Relaxed structures: amorphous Zr67B33

A learned potential made each cell by melting and quenching, and DFT then relaxed it at 0 K.

A cell of the glass, with its volume free (B32Zr65), relaxed in r2SCAN:
97
Lattice="11.9235 0 0 0 11.9235 0 0 0 11.9235" pbc="T T T"
Zr 9.686 6.695 0.109
B 2.821 6.606 0.249
Zr 8.115 9.788 0.301
B 5.963 4.745 0.474
B 7.485 7.504 0.58
Zr 6.236 0.372 0.704
Zr 8.451 3.847 0.904
Zr 9.238 0.802 0.989
Zr 0.621 6.818 1.134
B 4.289 10.809 1.074
Zr 1.861 10.869 1.066
Zr 11.115 9.82 1.223
Zr 11.6 3.176 1.463
Zr 3.709 1.585 1.591
B 11.581 0.522 1.678
Zr 3.252 8.501 1.854
Zr 6.039 9.17 2.1
Zr 5.959 3.057 2.235
B 2.053 3.356 2.371
Zr 6.699 6.143 2.417
B 1.177 4.88 2.519
B 1.066 8.832 2.521
Zr 3.61 5.483 2.574
Zr 9.127 8.349 2.713
B 7.929 1.802 2.766
Zr 10.617 5.659 3.307
B 11.597 8.362 3.281
Zr 1.407 0.998 3.37
Zr 7.832 11.242 3.462
Zr 4.486 11.291 3.625
Zr 10.133 2.112 3.753
Zr 10.891 10.947 3.898
B 5.443 4.528 4.028
Zr 1.418 6.84 4.248
Zr 7.999 4.414 4.36
Zr 3.678 2.86 4.479
Zr 0.83 3.715 4.596
Zr 4.394 8.159 4.622
Zr 1.64 9.968 4.593
B 6.142 9.872 4.684
B 6.073 5.894 4.843
Zr 6.376 1.842 4.909
Zr 7.553 7.901 5.011
B 10.376 4.206 5.405
B 9.113 9.953 5.383
B 6.219 11.443 5.485
B 11.597 5.582 5.593
Zr 10.924 8.185 5.622
B 5.891 4.258 5.71
B 7.466 10.256 5.803
Zr 3.833 5.628 5.87
Zr 8.964 0.424 6.095
Zr 0.218 0.907 6.137
B 10.327 2.599 6.162
B 2.216 2.244 6.31
B 1.389 5.383 6.294
Zr 3.532 0.223 6.541
B 2.217 3.893 6.711
Zr 9.52 6.122 6.842
B 0.252 6.462 7.01
Zr 8.104 3.381 7.091
Zr 5.453 9.643 7.094
Zr 2.031 8.248 7.199
Zr 6.681 6.058 7.265
Zr 4.52 3.139 7.44
Zr 11.278 10.623 7.514
Zr 11.606 4.112 7.581
Zr 8.537 9.145 7.685
Zr 6.431 0.569 7.785
Zr 10.186 1.705 8.677
Zr 1.613 2.139 8.718
Zr 2.242 5.334 8.707
Zr 4.568 7.339 8.769
B 3.609 9.458 8.766
B 0.667 9.286 8.932
Zr 11.526 6.991 9.282
Zr 2.123 11.225 9.434
Zr 8.977 4.78 9.717
Zr 8.277 11.365 9.876
Zr 5.742 4.734 9.951
Zr 7.524 7.637 10.036
Zr 4.385 1.61 10.203
Zr 7.493 2.196 10.316
Zr 10.695 9.56 10.268
Zr 2.202 8.349 10.524
Zr 5.141 10.185 10.457
B 3.389 6.189 10.572
Zr 11.831 4.124 10.679
B 1.659 5.982 10.955
Zr 11.375 0.512 11.06
B 9.749 2.631 11.193
B 3.759 11.781 11.671
Zr 1.697 1.625 11.785
B 5.558 3.125 11.775
B 7.294 5.873 11.806
Zr 5.141 7.122 11.826
Zr 3.101 4.198 11.88

A cell of the glass, with its volume free (B34Zr69), relaxed in r2SCAN:
103
Lattice="12.1416 0 0 0 12.1416 0 0 0 12.1416" pbc="T T T"
Zr 3.682 3.389 0.112
Zr 7.999 8.577 0.179
B 2.373 7.727 0.558
Zr 6.294 5.291 0.837
Zr 4.925 9.083 0.816
Zr 0.646 2.067 0.922
Zr 11.968 8.448 0.924
Zr 9.437 1.501 1.039
B 11.646 4.333 1.206
Zr 6.753 11.432 1.39
Zr 9.08 4.764 1.563
Zr 3.884 0.362 1.758
B 1.598 6.775 1.786
B 7.276 3.223 1.978
Zr 9.555 10.681 1.981
Zr 3.904 6.237 2.068
B 11.264 0.665 2.418
B 7.282 9.252 2.399
Zr 1.067 11.439 2.391
Zr 1.808 4.198 2.6
Zr 11.661 6.172 2.757
Zr 2.287 8.787 2.885
B 2.716 2.005 3.038
Zr 4.994 2.973 3.05
Zr 9.146 7.543 3.08
Zr 10.838 3.045 3.249
Zr 7.696 1.415 3.546
B 1.809 6.429 3.489
Zr 6.398 7.21 3.643
B 5.519 0.484 3.8
Zr 5.111 10.26 3.804
B 4.309 8.081 3.955
Zr 11.206 9.674 3.962
Zr 0.749 1.438 4.414
Zr 7.425 4.392 4.383
B 2.731 2.953 4.523
Zr 10.095 0.235 4.684
Zr 8.247 9.765 4.786
Zr 3.528 0.715 5.017
B 9.308 2.703 5.01
B 5.803 1.575 5.158
Zr 3.567 6.316 5.236
B 3.361 8.85 5.21
Zr 0.941 4.641 5.312
Zr 10.182 5.185 5.311
Zr 0.589 7.689 5.257
B 10.197 7.859 5.354
Zr 1.486 10.634 5.496
B 5.986 5.867 5.947
Zr 4.71 3.592 6.123
B 3.871 10.296 6.099
Zr 6.304 11.481 6.19
B 11.694 11.963 6.502
Zr 7.722 2.171 6.649
Zr 8.134 7.059 6.576
Zr 5.449 8.48 6.594
B 1.113 0.572 6.728
Zr 11.07 2.249 6.827
B 5.267 1.356 6.891
B 6.911 4.724 6.857
Zr 10.851 9.536 7.031
B 11.815 4.487 7.314
Zr 1.854 2.697 7.448
Zr 2.415 8.579 7.46
Zr 11.39 6.801 7.913
Zr 3.401 11.963 7.875
Zr 9.321 11.998 7.851
Zr 9.296 4.744 8.073
Zr 5.019 5.777 8.235
Zr 2 5.619 8.484
B 9.345 2.379 8.631
Zr 0.526 11.385 8.725
B 9.212 7.253 8.888
Zr 7.701 9.341 8.905
Zr 6.31 0.179 8.989
Zr 6.832 3.468 9.054
B 5.837 7.809 9.132
Zr 4.284 2.643 9.166
B 8.298 1.422 9.522
Zr 4.399 9.651 9.485
Zr 11.923 3.854 9.646
B 10.492 11.11 9.674
B 0.201 6.166 9.993
B 2.24 3.668 10.073
B 3.536 4.772 10.217
Zr 7.413 6.326 10.188
Zr 10.842 1.331 10.306
Zr 1.253 8.163 10.338
Zr 10.411 8.872 10.292
Zr 1.91 1.263 10.568
B 5.246 4.599 10.603
B 6.163 8.509 10.667
Zr 8.844 3.467 10.919
B 6.446 10.181 11.03
Zr 8.499 11.633 11.042
Zr 4.199 6.89 11.08
Zr 4.609 12.05 11.174
Zr 10.408 6.083 11.291
Zr 1.377 5.381 11.916
Zr 2.284 10.343 11.863
Zr 11.583 11.327 11.983
Zr 6.426 2.205 12.08
B 10.854 3.498 12.13

A cell of the glass, with its volume free (B32Zr65), relaxed in r2SCAN:
97
Lattice="11.9517 0 0 0 11.9517 0 0 0 11.9517" pbc="T T T"
B 4.372 3.996 0.001
Zr 1.119 11.057 0.102
Zr 5.985 2.091 0.186
Zr 11.249 4.777 0.247
Zr 5.378 8.57 0.249
Zr 2.453 8.156 0.343
Zr 4.374 11.473 0.287
Zr 8.843 2.954 0.377
B 11.011 9.986 0.543
Zr 6.361 5.342 0.673
Zr 2.786 1.909 1.042
Zr 2.284 4.82 1.098
Zr 9.073 8.727 1.11
Zr 7.174 11.099 1.143
B 0.584 6.776 1.175
B 10.805 7.002 1.539
Zr 10.019 11.862 1.58
B 4.661 3.615 1.658
B 7.867 1.382 1.979
B 0.432 11.925 2.241
B 9.982 3.789 2.335
B 5.214 10.393 2.323
Zr 11.898 2.315 2.354
Zr 4.396 6.224 2.357
Zr 0.188 9.103 2.374
B 1.826 7.033 2.468
B 9.247 2.193 2.634
Zr 8.708 5.859 2.622
Zr 5.291 1.079 2.748
Zr 7.001 3.418 3.147
Zr 6.575 8.437 3.128
Zr 3.486 8.85 3.146
Zr 11.881 5.489 3.214
B 10.368 7.554 3.172
Zr 2.512 11.791 3.4
Zr 3.74 3.657 3.898
Zr 8.278 0.459 4.258
Zr 9.3 9.515 4.339
Zr 11.351 11.917 4.489
Zr 9.924 3.41 4.691
B 7.998 4.922 4.675
Zr 5.469 10.766 4.742
Zr 5.845 6.012 4.995
Zr 2.716 6.459 4.97
Zr 0.03 7.951 5.02
Zr 1.463 2.255 5.318
B 4.643 8.397 5.383
Zr 9.459 6.516 5.574
B 1.519 11.861 5.597
Zr 6.124 1.964 5.715
Zr 2.48 9.595 6.041
Zr 0.37 4.893 6.196
Zr 6.99 8.552 6.278
B 9.51 11.135 6.353
Zr 3.61 0.362 6.711
B 4.79 9.582 6.679
Zr 7.797 4.224 6.924
Zr 9.469 1.568 6.964
B 10.176 4.03 7.082
Zr 4.373 4.072 7.172
Zr 7.201 11.44 7.237
Zr 11.913 11.216 7.334
B 2.111 3.771 7.649
Zr 9.872 8.912 7.64
Zr 0.966 7.334 7.661
Zr 4.233 7.368 7.655
B 2.832 2.266 8.023
B 7.335 2.096 8.081
B 2.569 5.384 8.136
B 9.56 11.38 8.11
Zr 0.303 2.357 8.151
Zr 7.352 6.719 8.513
B 0.976 4.738 8.578
Zr 10.616 5.825 8.794
B 10.605 0.685 8.981
Zr 5.165 1.544 9.04
Zr 4.871 10.248 8.958
Zr 1.509 9.571 9.373
Zr 9.528 3.328 9.484
B 0.217 0.026 9.604
Zr 2.546 0.429 9.717
B 9.391 7.894 9.739
B 5.438 7.956 9.812
Zr 8.099 0.722 9.897
Zr 6.482 4.024 9.867
B 0.12 4.053 9.931
Zr 2.597 3.459 10.121
B 3.74 8.377 10.148
Zr 7.55 9.287 10.084
Zr 1.427 6.252 10.357
Zr 10.279 10.682 10.359
Zr 4.184 5.972 10.499
B 6.403 6.865 10.701
B 3.32 9.914 10.824
Zr 11.755 1.866 11.109
Zr 11.369 8.03 11.224
Zr 8.66 6.208 11.264

A cell of the glass, with its volume free (B34Zr69), relaxed in r2SCAN:
103
Lattice="12.1784 0 0 0 12.1784 0 0 0 12.1784" pbc="T T T"
Zr 2.589 9.062 0.152
Zr 10.142 2.55 0.251
B 9.356 6.955 0.387
B 4.786 8.166 0.392
B 4.346 2.094 0.533
Zr 5.722 10.469 0.543
Zr 7.971 4.955 0.628
Zr 3.174 12.173 0.658
Zr 8.776 10.789 0.803
B 7.849 2.521 0.918
Zr 11.979 11.829 1.228
Zr 11.044 5.61 1.302
B 10.758 9.754 1.434
Zr 2.991 6.411 1.522
Zr 6.142 1.135 1.855
Zr 0.93 3.208 1.984
Zr 4.979 4.186 1.957
Zr 6.175 7.139 2.194
B 11.222 1.762 2.326
Zr 0.317 8.295 2.251
Zr 9.212 8.222 2.422
Zr 9.1 0.944 2.949
Zr 3.905 9.009 2.884
B 4.555 11.59 2.853
Zr 3.323 1.651 3.125
B 2.873 4.43 3.085
Zr 7.632 3.591 3.234
B 10.91 6.775 3.345
Zr 1.786 11.113 3.292
Zr 10.649 3.74 3.598
Zr 10.791 10.695 3.633
Zr 6.849 10.794 3.607
Zr 0.805 5.799 4.027
B 5.339 0.495 4.097
B 6.47 5.605 4.079
B 7.022 1.122 4.282
Zr 0.022 1.209 4.545
Zr 8.889 6.024 4.536
Zr 4.132 6.136 4.495
Zr 5.258 2.925 4.9
B 8.23 0.193 5.191
Zr 1.755 8.764 5.228
Zr 4.105 10.843 5.199
Zr 6.6 7.937 5.284
B 9.932 0.264 5.436
Zr 11.008 8.01 5.425
B 4.228 8.466 5.397
Zr 2.477 3.841 5.458
B 1.751 11.349 5.675
Zr 8.779 10.016 5.784
Zr 8.721 2.506 5.869
Zr 6.233 0.339 6.528
Zr 12.021 3.387 6.515
Zr 6.708 5.07 6.542
Zr 11.671 10.914 6.473
Zr 2.745 1.146 6.615
B 10.795 1.232 6.607
B 8.716 7.332 6.696
B 4.312 4.83 6.794
Zr 0.678 6.459 7.164
Zr 4.002 7.25 7.425
B 0.381 8.916 7.403
Zr 9.954 5.277 7.463
B 7.987 8.632 7.492
Zr 5.864 9.758 7.587
Zr 2.527 10.36 7.808
Zr 5.17 2.791 7.949
Zr 9.086 0.158 7.953
B 10.342 2.295 7.974
B 1.549 2.649 8.031
Zr 0.142 0.763 8.448
B 4.89 5.205 8.414
Zr 10.36 8.403 8.41
Zr 2.51 4.737 8.592
B 0.204 10.091 8.699
B 6.878 1.224 8.81
Zr 7.036 6.891 8.777
B 6.988 11.737 8.826
Zr 8.318 3.242 9.133
B 11.697 6.363 9.337
B 6.13 4.575 9.387
Zr 1.516 8.108 9.438
Zr 11.79 3.738 9.552
Zr 4.836 11.987 9.614
B 10.294 1.6 9.697
B 4.385 4.043 9.796
Zr 3.029 1.775 9.886
Zr 8.018 9.877 9.894
Zr 4.775 8.979 10.141
Zr 9.642 5.874 10.51
Zr 10.661 11.365 10.456
B 7.152 5.203 10.582
Zr 1.486 11.044 10.599
Zr 7.788 0.636 11.036
Zr 4.687 6.1 10.976
Zr 5.998 2.93 11.183
Zr 0.877 6.078 11.341
Zr 0.525 1.566 11.393
Zr 10.973 8.53 11.6
Zr 7.284 7.734 11.711
B 5.193 0.739 11.834
Zr 2.842 3.822 11.81
B 0.103 3.92 12.018

A cell of the glass, with its volume free (B32Zr65), relaxed in r2SCAN:
97
Lattice="11.9054 0 0 0 11.9054 0 0 0 11.9054" pbc="T T T"
B 4.85 1.384 0.003
Zr 1.718 4.929 0.266
B 1.101 7.309 0.296
Zr 11.442 11.87 0.371
Zr 2.765 11.866 0.452
Zr 5.909 11.24 0.595
Zr 8.193 1.018 0.673
Zr 6.003 3.395 0.677
Zr 10.392 8.929 1.072
Zr 9.315 3.51 1.258
B 4.092 4.805 1.471
B 11.297 4.781 1.533
B 8.087 9.865 1.466
Zr 3.3 2.415 1.733
Zr 3.26 7.185 1.663
B 4.031 9.922 1.745
Zr 1.648 9.618 1.824
B 9.417 11.024 1.79
Zr 0.34 2.539 1.929
Zr 6.119 6.159 2.051
B 7.984 8.175 2.071
Zr 9.265 6.214 2.312
B 1.476 0.315 2.448
Zr 0.304 6.739 2.611
B 7.735 11.303 2.568
B 4.906 3.93 2.821
Zr 6.101 9.39 2.84
Zr 5.909 1.398 2.963
Zr 11.717 10.797 3.349
Zr 9.506 1.059 3.417
Zr 2.445 4.85 3.504
Zr 7.587 3.919 3.614
Zr 3.479 11.377 3.673
Zr 9.019 9.545 3.808
Zr 10.799 4.277 4.172
Zr 4.368 8.156 4.486
Zr 7.648 6.954 4.69
Zr 1.039 1.308 4.812
Zr 1.384 8.294 4.782
Zr 5.379 5.296 4.958
B 0.699 5.996 5.145
Zr 7.222 11.572 5.125
Zr 3.791 2.779 5.202
B 9.234 2.881 5.211
B 4.967 0.669 5.254
B 10.698 2.045 5.303
B 6.584 9.085 5.286
Zr 10.558 7.399 5.639
B 9.127 1.3 5.839
B 3.317 0.478 5.891
Zr 10.596 11.352 6.002
Zr 7.131 2.62 6.175
Zr 3.15 5.868 6.327
B 3.186 8.355 6.523
Zr 4.834 10.367 6.54
Zr 0.904 4.04 6.596
Zr 1.785 10.429 6.598
Zr 8.356 9.205 6.933
B 11.476 9.244 7.104
Zr 5.781 7.443 7.291
Zr 5.037 1.331 7.626
Zr 10.217 2.585 7.602
B 3.368 3.476 7.625
Zr 8.485 5.647 7.557
Zr 0.762 7.177 7.694
Zr 1.992 1.351 7.826
Zr 8.297 0.349 7.987
Zr 5.575 4.411 8.324
B 7.863 3.094 8.466
B 0.579 9.495 8.48
Zr 3.367 8.477 8.898
B 1.629 10.788 8.948
B 7.695 7.84 8.955
Zr 11.236 11.547 9.007
Zr 2.492 5.271 9.126
Zr 10.168 8.472 9.222
Zr 6.429 10.043 9.21
Zr 11.219 4.937 9.481
B 6.904 6.35 9.47
B 5.953 7.782 9.744
Zr 3.835 11.502 9.746
B 8.728 6.603 9.793
Zr 6.612 1.628 10.066
Zr 3.814 2.81 10.245
B 1.372 11.803 10.294
Zr 9.859 2.174 10.532
Zr 7.929 4.51 10.506
B 0.934 6.732 10.469
Zr 0.892 2.286 10.669
Zr 1.061 9.315 10.808
Zr 4.842 5.975 10.995
Zr 8.863 10.627 11.005
B 2.549 7.138 11.089
Zr 4.441 8.95 11.519
Zr 10.668 6.358 11.649
Zr 7.597 7.834 11.565
B 11.421 3.942 11.897

A cell of the glass, with its volume free (B34Zr69), relaxed in r2SCAN:
103
Lattice="12.1842 0 0 0 12.1842 0 0 0 12.1842" pbc="T T T"
Zr 11.778 2.149 0.052
B 4.218 3.645 0.129
Zr 6.486 4.636 0.076
Zr 3.038 10.979 0.253
Zr 8.905 2.899 0.443
Zr 5.047 7.355 0.36
Zr 11.794 5.532 0.454
Zr 2.61 5.53 0.674
B 7.415 7.967 0.982
B 10.215 0.761 1.238
Zr 3.047 1.754 1.205
B 5.308 2.757 1.215
Zr 6.316 0.469 1.261
Zr 8.906 5.984 1.526
B 1.171 9.908 1.513
B 10.804 3.907 1.776
B 8.557 1.04 1.867
B 8.857 8.448 2.149
Zr 3.186 8.759 2.06
Zr 11.457 8.496 2.245
Zr 9.416 10.983 2.256
Zr 0.388 12.094 2.289
Zr 6.555 9.622 2.671
B 4.957 1.88 2.753
Zr 0.971 3.425 2.829
Zr 4.189 4.191 2.848
Zr 7.252 3.217 2.948
B 3.772 6.615 2.881
Zr 6.121 6.381 3.103
Zr 10.279 2.076 3.225
B 9.678 7.347 3.442
B 8.013 7.701 3.44
Zr 4.147 11.717 3.411
B 3.378 2.062 3.601
Zr 10.913 5.25 3.805
Zr 1.679 6.533 3.947
B 11.282 10.211 3.854
Zr 7.527 0.191 4.261
Zr 1.488 9.914 4.309
B 4.039 5.929 4.567
B 6.841 8.18 4.565
Zr 4.272 8.444 4.737
Zr 8.999 9.432 4.74
Zr 1.625 0.89 4.83
B 0.671 4.619 4.89
Zr 8.49 6.118 5.155
Zr 10.695 12.025 5.238
Zr 5.089 1.889 5.323
Zr 11.29 8.047 5.389
B 5.434 11.792 5.396
Zr 5.92 4.556 5.626
Zr 2.708 3.899 5.716
Zr 8.654 2.447 6.067
Zr 11.746 2.9 6.107
B 1.458 8.038 6.083
Zr 6.398 9.932 6.328
B 2.642 9.089 6.535
B 8.476 11.379 6.503
Zr 3.516 11.3 6.666
Zr 6.316 7.183 6.84
B 0.109 0.664 6.965
Zr 0.416 5.895 6.991
Zr 3.393 6.568 7.049
Zr 0.41 10.459 6.955
B 9.695 10.299 7.167
B 6.709 2.799 7.335
B 4.171 8.968 7.279
Zr 2.059 1.71 7.635
Zr 6.534 0.455 7.676
Zr 9.799 4.911 7.697
Zr 9.178 7.912 7.802
Zr 10.114 0.372 8.033
B 1.033 3.808 8.1
Zr 4.558 2.999 8.241
B 2.559 4.481 8.244
Zr 6.971 4.912 8.588
Zr 2.083 8.776 8.921
Zr 7.864 10.325 9.059
Zr 11.341 2.837 9.275
Zr 5.21 8.279 9.374
Zr 11.001 10.084 9.414
B 3.377 1.197 9.536
Zr 8.156 2.297 9.506
Zr 4.349 11.204 9.613
Zr 0.973 12.169 9.636
Zr 11.199 7.291 9.929
Zr 1.258 5.747 9.992
Zr 4.319 5.28 10.119
B 10.872 0.536 10.284
B 6.63 12.084 10.301
Zr 2.224 3.033 10.609
Zr 7.576 7.259 10.637
Zr 9.463 4.964 10.678
B 3.244 7.364 10.794
Zr 5.265 1.819 11.005
B 2.951 0.697 11.067
B 3.665 9.046 11.087
Zr 8.85 0.012 11.492
Zr 1.278 8.353 11.847
Zr 6.26 10.013 11.761
B 1.467 0.657 11.967
Zr 9.403 8.952 12.046
Zr 11.685 11.061 12.129
